Tetragonal SrLa2Se2F4 from first principles

SrLa2Se2F4 was derived from SrLa2S2F4 (I4/mmm; itself a constructed crystal) by replacing S by Se.

Structure relaxed by HSE06 in our DFT code. Also run on that structure: G0W0@HSE06 (VASP). Relaxed separately: r2SCAN (our DFT code).

Computing times, on virtual CPUs of a shared AMD EPYC server
Method | k-points | One run
HSE06 (our DFT code) | 6×6×6 | 65 s on 4 CPUs
r2SCAN (our DFT code) | 6×6×6 | 53 s on 1 CPU
r2SCAN+D3(BJ) (our DFT code) | 6×6×6 | 22 s on 1 CPU
G0W0@HSE06 (VASP) | 3×3×3 | not given
evGW0@PBEsol (VASP) | 3×3×3 | not given
One run is the wall time to compute the 9-atom cell from scratch, at fixed geometry with those k-points, plus any analysis of its bands, orbitals and charges, which differs between methods.

The G0W0@HSE06 gap is rough, as its basis and k-mesh aren't fully converged.

Property | HSE06 | G0W0@HSE06 | r2SCAN
Band gap (eV) | 2.22 | 3.14 | 1.87
Formation energy (eV/atom) | −3.512 | n/a | −3.640
Volume per atom (Å³) | 19.14 | n/a | 19.16
Harmonic-mean electron mass (m_e) | n/a | n/a | 0.552
Harmonic-mean hole mass (m_e) | n/a | n/a | 0.57

In HSE06 the gap is direct. The self-consistent evGW0@PBEsol in the program VASP gives a band gap of 3.23 eV.

At 0 K, HSE06 finds no imaginary vibration at the zone centre.

The crystal is tetragonal (I4/mmm). Its primitive cell in POSCAR format:
SrLa2Se2F4
1.0
0 -4.1241 0
-4.1241 0 0
2.0621 -2.0621 -10.1306
F Se Sr La
4 2 1 2
Direct
0.5704 0.9296 0.8593
0.4296 0.0704 0.1407
0.0704 0.4296 0.8593
0.9296 0.5704 0.1407
0.1972 0.8028 0.6055
0.8028 0.1972 0.3945
0 0 0
0.35 0.65 0.3
0.65 0.35 0.7

Sr has 8 F at 2.51 Å.